Relaxed structures: ScZn3GaO6

One point defect at a time was put into ScZn3GaO6: O vacancy (site 1 of 6); O vacancy (site 3 of 6). The perfect cell has 33 atoms. Its lattice was held, and the atoms relaxed.

ScZn3GaO6 (R3m), relaxed in HSE06:
{"group": "R3m", "cell": {"a": 3.262, "c": 41.291}, "sites": [["Ga", "3a", 0, 0, 0.6032], ["O", "3a", 0, 0, 0.0471], ["O", "3a", 0, 0, 0.4294], ["O", "3a", 0, 0, 0.5553], ["O", "3a", 0, 0, 0.651], ["O", "3a", 0, 0, 0.8257], ["O", "3a", 0, 0, 0.9364], ["Sc", "3a", 0, 0, 0.7384], ["Zn", "3a", 0, 0, 0.4771], ["Zn", "3a", 0, 0, 0.8735], ["Zn", "3a", 0, 0, 0.9996]]}

ScZn3GaO6 (R3m), relaxed in r2SCAN+rVV10:
{"group": "R3m", "cell": {"a": 3.248, "c": 41.168}, "sites": [["Ga", "3a", 0, 0, 0.6032], ["O", "3a", 0, 0, 0.047], ["O", "3a", 0, 0, 0.4297], ["O", "3a", 0, 0, 0.5552], ["O", "3a", 0, 0, 0.651], ["O", "3a", 0, 0, 0.8256], ["O", "3a", 0, 0, 0.9364], ["Sc", "3a", 0, 0, 0.7384], ["Zn", "3a", 0, 0, 0.4772], ["Zn", "3a", 0, 0, 0.8734], ["Zn", "3a", 0, 0, 0.9997]]}

A neutral O vacancy (site 1 of 6) in ScZn3GaO6 (R3m), 33-atom cell, relaxed in HSE06:
32
Lattice="0 -5.6492 0 -4.8924 -2.8246 0 0 1.8831 -13.7635" pbc="T T T"
Zn 0 -3.768 -13.721
O -3.266 -3.764 -11.842
O 0 -3.771 -11.791
O -1.627 -0.939 -11.842
Sc -3.256 -5.646 -10.812
Sc -1.636 -2.821 -10.812
Sc 0 -0.006 -10.795
O -1.643 -4.706 -9.796
O -3.25 -1.881 -9.796
O 0 -1.886 -9.796
Zn -1.649 -4.697 -7.825
Zn -3.243 -1.873 -7.825
Zn 0 -1.903 -7.825
O 0 0.001 -7.254
O -3.262 -5.649 -7.158
O -1.63 -2.825 -7.158
Zn 0 0.001 -5.306
Zn -3.262 -5.649 -5.16
Zn -1.631 -2.825 -5.16
O -1.584 -4.734 -4.592
O -3.308 -1.91 -4.592
O 0 -1.829 -4.592
O -3.261 -5.65 -2.63
Ga -1.53 -4.766 -2.62
O -1.631 -2.825 -2.63
Ga -3.363 -1.941 -2.62
Ga 0 -1.768 -2.621
O -1.592 -4.73 -0.653
O -3.301 -1.906 -0.653
O 0 -1.838 -0.657
Zn -3.263 -5.649 -0.062
Zn -1.63 -2.824 -0.062

A neutral O vacancy (site 1 of 6) in ScZn3GaO6 (R3m), 33-atom cell, relaxed in PBEsol:
32
Lattice="0 -5.6344 0 -4.8795 -2.8172 0 0 1.8781 -13.7388" pbc="T T T"
Zn 0 -3.758 -13.679
O -3.258 -3.753 -11.82
O 0 -3.763 -11.761
O -1.621 -0.936 -11.82
Sc -3.247 -5.631 -10.791
Sc -1.633 -2.813 -10.791
Sc 0 -0.007 -10.77
O -1.64 -4.693 -9.776
O -3.239 -1.876 -9.776
O 0 -1.882 -9.776
Zn -1.649 -4.683 -7.816
Zn -3.231 -1.866 -7.816
Zn 0 -1.903 -7.816
O 0 0.001 -7.261
O -3.254 -5.635 -7.145
O -1.626 -2.818 -7.145
Zn 0 0 -5.322
Zn -3.253 -5.635 -5.153
Zn -1.627 -2.818 -5.153
O -1.575 -4.726 -4.593
O -3.305 -1.909 -4.593
O 0 -1.819 -4.594
O -3.253 -5.635 -2.625
Ga -1.511 -4.762 -2.615
O -1.627 -2.817 -2.625
Ga -3.368 -1.945 -2.615
Ga 0 -1.746 -2.617
O -1.585 -4.719 -0.64
O -3.295 -1.902 -0.64
O 0 -1.829 -0.645
Zn -3.255 -5.633 -0.054
Zn -1.625 -2.816 -0.054

A neutral O vacancy (site 1 of 6) in ScZn3GaO6 (R3m), 33-atom cell, relaxed in r2SCAN:
32
Lattice="0 -5.6383 0 -4.8829 -2.8192 0 0 1.8794 -13.751" pbc="T T T"
Zn 0 -3.761 -13.701
O -3.26 -3.756 -11.839
O 0 -3.765 -11.781
O -1.623 -0.937 -11.839
Sc -3.249 -5.635 -10.801
Sc -1.634 -2.815 -10.801
Sc 0 -0.007 -10.78
O -1.641 -4.696 -9.777
O -3.242 -1.877 -9.777
O 0 -1.884 -9.777
Zn -1.649 -4.686 -7.814
Zn -3.233 -1.867 -7.814
Zn 0 -1.903 -7.814
O 0 0.001 -7.259
O -3.256 -5.639 -7.146
O -1.627 -2.819 -7.146
Zn 0 0 -5.319
Zn -3.255 -5.639 -5.153
Zn -1.628 -2.82 -5.153
O -1.578 -4.728 -4.594
O -3.305 -1.909 -4.594
O 0 -1.821 -4.594
O -3.255 -5.639 -2.63
Ga -1.516 -4.763 -2.62
O -1.628 -2.82 -2.63
Ga -3.367 -1.944 -2.62
Ga 0 -1.753 -2.621
O -1.587 -4.722 -0.65
O -3.296 -1.903 -0.65
O 0 -1.832 -0.655
Zn -3.257 -5.637 -0.064
Zn -1.626 -2.818 -0.064

A neutral O vacancy (site 1 of 6) in ScZn3GaO6 (R3m), 33-atom cell, relaxed in r2SCAN+rVV10:
32
Lattice="0 -5.6255 0 -4.8719 -2.8128 0 0 1.8752 -13.7226" pbc="T T T"
Zn 0 -3.752 -13.67
O 0 -3.757 -11.756
O -3.254 -3.747 -11.815
O -1.618 -0.934 -11.815
Sc -3.242 -5.622 -10.779
Sc -1.63 -2.809 -10.779
Sc 0 -0.007 -10.755
O -1.638 -4.685 -9.755
O -3.234 -1.872 -9.755
O 0 -1.88 -9.756
Zn -1.647 -4.675 -7.797
Zn -3.224 -1.862 -7.797
Zn 0 -1.901 -7.797
O 0 0.001 -7.25
O -3.248 -5.626 -7.129
O -1.623 -2.813 -7.129
Zn 0 0 -5.315
Zn -3.248 -5.626 -5.14
Zn -1.624 -2.813 -5.14
O -1.572 -4.718 -4.586
O -3.299 -1.905 -4.586
O 0 -1.816 -4.586
O -3.247 -5.626 -2.625
Ga -1.508 -4.755 -2.614
O -1.625 -2.813 -2.625
Ga -3.364 -1.942 -2.614
Ga 0 -1.743 -2.617
O 0 -1.827 -0.654
O -1.582 -4.712 -0.649
O -3.289 -1.899 -0.649
Zn -3.25 -5.624 -0.065
Zn -1.622 -2.811 -0.065

A neutral O vacancy (site 3 of 6) in ScZn3GaO6 (R3m), 33-atom cell, relaxed in HSE06:
32
Lattice="0 -5.6492 0 -4.8924 -2.8246 0 0 1.8831 -13.7635" pbc="T T T"
O -3.262 -3.759 -11.819
O -0.004 -3.77 -11.819
O -1.627 -0.946 -11.819
Sc -3.262 -5.652 -10.818
Sc -4.891 -2.824 -10.844
Sc -1.632 -2.824 -10.844
O -4.891 -4.709 -9.806
O -1.632 -4.709 -9.806
O -3.262 -1.882 -9.789
Zn -1.63 -4.707 -7.872
Zn -0.001 -1.883 -7.872
Zn -3.262 -1.884 -7.838
O -3.262 -5.636 -7.195
O -1.619 -2.831 -7.193
O -0.012 -0.007 -7.193
Zn -3.262 -5.591 -5.246
Zn -1.58 -2.854 -5.245
Zn -0.051 -0.029 -5.245
O -3.262 -1.883 -4.721
O -1.631 -4.708 -4.518
O 0 -1.883 -4.518
Ga -3.262 -1.883 -2.849
O -3.262 -5.709 -2.566
O -4.841 -2.795 -2.567
O -1.683 -2.795 -2.567
Ga -1.631 -4.708 -2.514
Ga 0 -1.883 -2.514
O -1.63 -4.707 -0.604
O 0 -1.883 -0.604
Zn -3.262 -5.885 -0.027
Zn -4.687 -2.706 -0.027
Zn -1.836 -2.706 -0.027

A neutral O vacancy (site 3 of 6) in ScZn3GaO6 (R3m), 33-atom cell, relaxed in PBEsol:
32
Lattice="0 -5.6344 0 -4.8795 -2.8172 0 0 1.8781 -13.7388" pbc="T T T"
O -3.253 -3.75 -11.801
O -0.002 -3.759 -11.8
O -1.625 -0.942 -11.8
Sc -3.253 -5.637 -10.801
Sc -4.878 -2.817 -10.835
Sc -1.628 -2.817 -10.835
O -1.626 -4.695 -9.794
O -3.253 -1.879 -9.773
O -0.001 -1.878 -9.794
Zn -1.625 -4.694 -7.872
Zn -0.002 -1.877 -7.872
Zn -3.253 -1.88 -7.834
O -3.253 -5.62 -7.193
O -1.614 -2.824 -7.189
O -0.013 -0.007 -7.189
Zn -3.253 -5.563 -5.252
Zn -1.565 -2.853 -5.249
Zn -0.062 -0.036 -5.249
O -3.253 -1.878 -4.747
O -4.879 -4.696 -4.503
O -1.627 -4.696 -4.503
Ga -3.253 -1.878 -2.878
O -3.253 -5.702 -2.532
Ga -1.627 -4.695 -2.486
O -4.821 -2.784 -2.534
O -1.685 -2.784 -2.534
Ga 0 -1.878 -2.486
O -1.626 -4.695 -0.57
O 0 -1.878 -0.57
Zn -3.253 -5.906 -0.023
Zn -4.643 -2.681 -0.023
Zn -1.863 -2.681 -0.023

A neutral O vacancy (site 3 of 6) in ScZn3GaO6 (R3m), 33-atom cell, relaxed in r2SCAN:
32
Lattice="0 -5.6383 0 -4.8829 -2.8192 0 0 1.8794 -13.751" pbc="T T T"
O -3.255 -3.753 -11.818
O -0.002 -3.762 -11.818
O -1.625 -0.943 -11.818
Sc -3.255 -5.641 -10.806
Sc -4.881 -2.819 -10.843
Sc -1.629 -2.819 -10.843
O -1.627 -4.699 -9.792
O -3.255 -1.88 -9.772
O 0 -1.88 -9.792
Zn -1.626 -4.697 -7.867
Zn -0.002 -1.878 -7.867
Zn -3.255 -1.881 -7.829
O -3.255 -5.623 -7.19
O -1.615 -2.827 -7.187
O -0.013 -0.007 -7.187
Zn -3.255 -5.57 -5.249
Zn -1.568 -2.853 -5.246
Zn -0.059 -0.034 -5.246
O -3.255 -1.879 -4.741
O -4.882 -4.699 -4.506
O -1.628 -4.699 -4.506
Ga -3.255 -1.879 -2.875
O -3.255 -5.704 -2.55
O -4.826 -2.786 -2.552
O -1.685 -2.786 -2.552
Ga -1.628 -4.699 -2.496
Ga 0 -1.879 -2.496
O -1.627 -4.698 -0.587
O 0 -1.879 -0.587
Zn -3.255 -5.909 -0.031
Zn -4.648 -2.683 -0.031
Zn -1.862 -2.683 -0.031

A neutral O vacancy (site 3 of 6) in ScZn3GaO6 (R3m), 33-atom cell, relaxed in r2SCAN+rVV10:
32
Lattice="0 -5.6255 0 -4.8719 -2.8128 0 0 1.8752 -13.7226" pbc="T T T"
O -0.002 -3.754 -11.797
O -3.248 -3.745 -11.797
O -1.622 -0.941 -11.797
Sc -3.248 -5.628 -10.784
Sc -4.87 -2.812 -10.824
Sc -1.626 -2.812 -10.824
O -1.623 -4.688 -9.773
O -3.248 -1.876 -9.753
O -0.001 -1.875 -9.773
Zn -1.622 -4.687 -7.852
Zn -0.002 -1.874 -7.852
Zn -3.248 -1.877 -7.813
O -3.248 -5.611 -7.176
O -1.611 -2.82 -7.172
O -0.013 -0.007 -7.172
Zn -3.248 -5.557 -5.238
Zn -1.565 -2.847 -5.235
Zn -0.059 -0.034 -5.235
O -3.248 -1.875 -4.73
O -4.871 -4.688 -4.495
O -1.625 -4.688 -4.495
Ga -3.248 -1.875 -2.865
O -3.248 -5.69 -2.542
Ga -1.624 -4.688 -2.489
O -4.816 -2.78 -2.544
O -1.68 -2.78 -2.544
Ga 0 -1.875 -2.489
O -1.623 -4.687 -0.581
O 0 -1.875 -0.581
Zn -3.248 -5.899 -0.033
Zn -4.634 -2.675 -0.034
Zn -1.862 -2.675 -0.034
